Relaxed structures from a DFT study of atomic C adsorbed on Si-terminated tetragonal WSi2(112)

They can include metastable forms and reference structures, such as a clean host or a free molecule. Learned potentials proposed many of the starting structures, and made any amorphous part.

A slab (CSi60W24), relaxed in rev-vdW-DF2 with the first 48 atoms held:
85
Lattice="12.8777 0 0 -3.2607 9.6582 0 0 0 22.5" pbc="T T F"
Si 3.079 3.092 6
Si 9.518 3.092 6
Si -0.154 6.311 6
Si 6.285 6.311 6
Si 3.051 9.531 6
Si 9.49 9.531 6
Si 5.51 2.3 6.67
Si 11.949 2.3 6.67
Si 2.276 5.519 6.67
Si 8.715 5.519 6.67
Si -0.957 8.739 6.67
Si 5.482 8.739 6.67
W 1.479 1.485 7.322
W 7.918 1.485 7.322
W 4.685 4.705 7.322
W 11.124 4.705 7.322
W 1.451 7.924 7.322
W 7.89 7.924 7.322
Si 3.887 0.671 7.973
Si 10.326 0.671 7.973
Si 0.654 3.89 7.973
Si 7.093 3.89 7.973
Si 3.86 7.109 7.973
Si 10.299 7.109 7.973
Si 3.085 3.098 8.643
Si 9.524 3.098 8.643
Si -0.148 6.317 8.643
Si 6.29 6.317 8.643
Si 3.057 9.537 8.643
Si 9.496 9.537 8.643
W 5.493 2.283 9.294
W 11.932 2.283 9.294
W 2.26 5.503 9.294
W 8.699 5.503 9.294
W -0.973 8.722 9.294
W 5.465 8.722 9.294
Si 1.462 1.468 9.946
Si 7.901 1.468 9.946
Si 4.668 4.688 9.946
Si 11.107 4.688 9.946
Si 1.435 7.907 9.946
Si 7.874 7.907 9.946
Si 3.893 0.676 10.616
Si 10.332 0.676 10.616
Si 0.66 3.896 10.616
Si 7.099 3.896 10.616
Si 3.866 7.115 10.616
Si 10.304 7.115 10.616
W 3.082 3.085 11.286
W 9.517 3.093 11.271
W -0.151 6.311 11.308
W 6.279 6.301 11.269
W 3.044 9.528 11.278
W 9.484 9.532 11.272
Si 5.509 2.288 11.879
Si 11.924 2.296 11.892
Si 2.271 5.519 11.91
Si 8.716 5.51 11.879
Si -0.96 8.737 11.884
Si 5.477 8.734 11.873
Si 1.455 1.496 12.729
Si 4.702 4.683 12.665
Si 1.458 7.923 12.733
Si 7.891 1.46 12.76
Si 11.079 4.693 12.762
Si 7.841 7.896 12.756
W 3.911 0.712 13.186
W 10.354 0.69 13.171
W 0.687 3.939 13.235
W 7.122 3.923 13.184
W 3.905 7.134 13.178
W 10.306 7.157 13.182
Si 3.082 3.097 13.917
Si 9.499 3.089 13.882
Si 6.235 6.292 13.887
Si 3.031 9.51 13.893
Si 9.446 9.539 13.874
Si -0.285 6.441 13.95
Si 5.574 2.331 14.39
Si 11.95 2.334 14.417
Si 8.62 5.724 14.396
Si 5.486 8.831 14.375
Si -1.092 9.001 14.401
Si 2.593 5.455 14.566
C 0.807 5.306 14.813

A slab (CSi60W24), relaxed in rev-vdW-DF2 with the first 48 atoms held:
85
Lattice="12.8777 0 0 -3.2607 9.6582 0 0 0 22.5" pbc="T T F"
Si 3.079 3.092 6
Si 9.518 3.092 6
Si -0.154 6.311 6
Si 6.285 6.311 6
Si 3.051 9.531 6
Si 9.49 9.531 6
Si 5.51 2.3 6.67
Si 11.949 2.3 6.67
Si 2.276 5.519 6.67
Si 8.715 5.519 6.67
Si -0.957 8.739 6.67
Si 5.482 8.739 6.67
W 1.479 1.485 7.322
W 7.918 1.485 7.322
W 4.685 4.705 7.322
W 11.124 4.705 7.322
W 1.451 7.924 7.322
W 7.89 7.924 7.322
Si 3.887 0.671 7.973
Si 10.326 0.671 7.973
Si 0.654 3.89 7.973
Si 7.093 3.89 7.973
Si 3.86 7.109 7.973
Si 10.299 7.109 7.973
Si 3.085 3.098 8.643
Si 9.524 3.098 8.643
Si -0.148 6.317 8.643
Si 6.29 6.317 8.643
Si 3.057 9.537 8.643
Si 9.496 9.537 8.643
W 5.493 2.283 9.294
W 11.932 2.283 9.294
W 2.26 5.503 9.294
W 8.699 5.503 9.294
W -0.973 8.722 9.294
W 5.465 8.722 9.294
Si 1.462 1.468 9.946
Si 7.901 1.468 9.946
Si 4.668 4.688 9.946
Si 11.107 4.688 9.946
Si 1.435 7.907 9.946
Si 7.874 7.907 9.946
Si 3.893 0.676 10.616
Si 10.332 0.676 10.616
Si 0.66 3.896 10.616
Si 7.099 3.896 10.616
Si 3.866 7.115 10.616
Si 10.304 7.115 10.616
W 9.475 9.517 11.246
W 3.078 3.092 11.257
W 9.524 3.091 11.281
W -0.163 6.312 11.271
W 6.281 6.306 11.265
W 3.048 9.528 11.265
Si 5.52 2.302 11.879
Si 11.932 2.283 11.909
Si 2.282 5.526 11.874
Si 8.715 5.514 11.879
Si -0.967 8.713 11.911
Si 5.458 8.756 11.874
Si 1.52 1.523 12.546
Si 7.866 7.872 12.584
Si 7.893 1.453 12.805
Si 4.653 4.689 12.807
Si 11.138 4.659 12.766
Si 1.395 7.916 12.833
W 3.907 0.723 13.171
W 10.374 0.688 13.21
W 0.703 3.913 13.173
W 7.126 3.92 13.178
W 3.884 7.142 13.171
W 10.314 7.162 13.213
Si 9.533 2.995 13.917
Si 3.064 3.101 13.882
Si 6.295 6.244 13.892
Si -0.22 6.306 13.914
Si 3.036 9.504 13.879
Si 2.206 5.675 14.348
Si 5.746 8.572 14.345
Si 9.068 9.106 14.266
Si 5.526 2.365 14.365
Si 9.039 5.329 14.35
Si -0.336 1.992 14.456
Si -1.277 9.335 14.454
C 0.525 0.534 15.244

A slab (CSi60W24), relaxed in rev-vdW-DF2 with the first 48 atoms held:
85
Lattice="12.8777 0 0 -3.2607 9.6582 0 0 0 22.5" pbc="T T F"
Si 3.079 3.092 6
Si 9.518 3.092 6
Si -0.154 6.311 6
Si 6.285 6.311 6
Si 3.051 9.531 6
Si 9.49 9.531 6
Si 5.51 2.3 6.67
Si 11.949 2.3 6.67
Si 2.276 5.519 6.67
Si 8.715 5.519 6.67
Si -0.957 8.739 6.67
Si 5.482 8.739 6.67
W 1.479 1.485 7.322
W 7.918 1.485 7.322
W 4.685 4.705 7.322
W 11.124 4.705 7.322
W 1.451 7.924 7.322
W 7.89 7.924 7.322
Si 3.887 0.671 7.973
Si 10.326 0.671 7.973
Si 0.654 3.89 7.973
Si 7.093 3.89 7.973
Si 3.86 7.109 7.973
Si 10.299 7.109 7.973
Si 3.085 3.098 8.643
Si 9.524 3.098 8.643
Si -0.148 6.317 8.643
Si 6.29 6.317 8.643
Si 3.057 9.537 8.643
Si 9.496 9.537 8.643
W 5.493 2.283 9.294
W 11.932 2.283 9.294
W 2.26 5.503 9.294
W 8.699 5.503 9.294
W -0.973 8.722 9.294
W 5.465 8.722 9.294
Si 1.462 1.468 9.946
Si 7.901 1.468 9.946
Si 4.668 4.688 9.946
Si 11.107 4.688 9.946
Si 1.435 7.907 9.946
Si 7.874 7.907 9.946
Si 3.893 0.676 10.616
Si 10.332 0.676 10.616
Si 0.66 3.896 10.616
Si 7.099 3.896 10.616
Si 3.866 7.115 10.616
Si 10.304 7.115 10.616
W 9.503 3.079 11.246
W 3.076 3.088 11.264
W -0.155 6.312 11.257
W 6.291 6.31 11.281
W 3.048 9.525 11.265
W 9.482 9.532 11.271
Si 5.485 2.318 11.873
Si 11.937 2.275 11.911
Si 2.288 5.52 11.879
Si 8.698 5.502 11.91
Si -0.95 8.743 11.874
Si 5.481 8.733 11.879
Si 11.165 4.743 12.546
Si 7.893 1.433 12.585
Si 1.424 1.479 12.828
Si 4.659 4.672 12.808
Si 1.42 7.909 12.808
Si 7.904 7.877 12.763
W 3.913 0.702 13.17
W 10.341 0.724 13.213
W 0.675 3.941 13.171
W 7.141 3.907 13.21
W 3.893 7.138 13.178
W 10.348 7.133 13.173
Si 3.064 3.067 13.879
Si 6.3 6.214 13.917
Si -0.173 6.322 13.883
Si 3.063 9.463 13.893
Si 9.42 9.525 13.914
Si 5.774 2.133 14.344
Si 9.095 2.666 14.267
Si -1.047 8.92 14.346
Si 2.275 5.604 14.364
Si 5.807 8.548 14.35
Si 11.628 2.897 14.453
Si 9.308 5.212 14.458
C 10.17 3.753 15.245
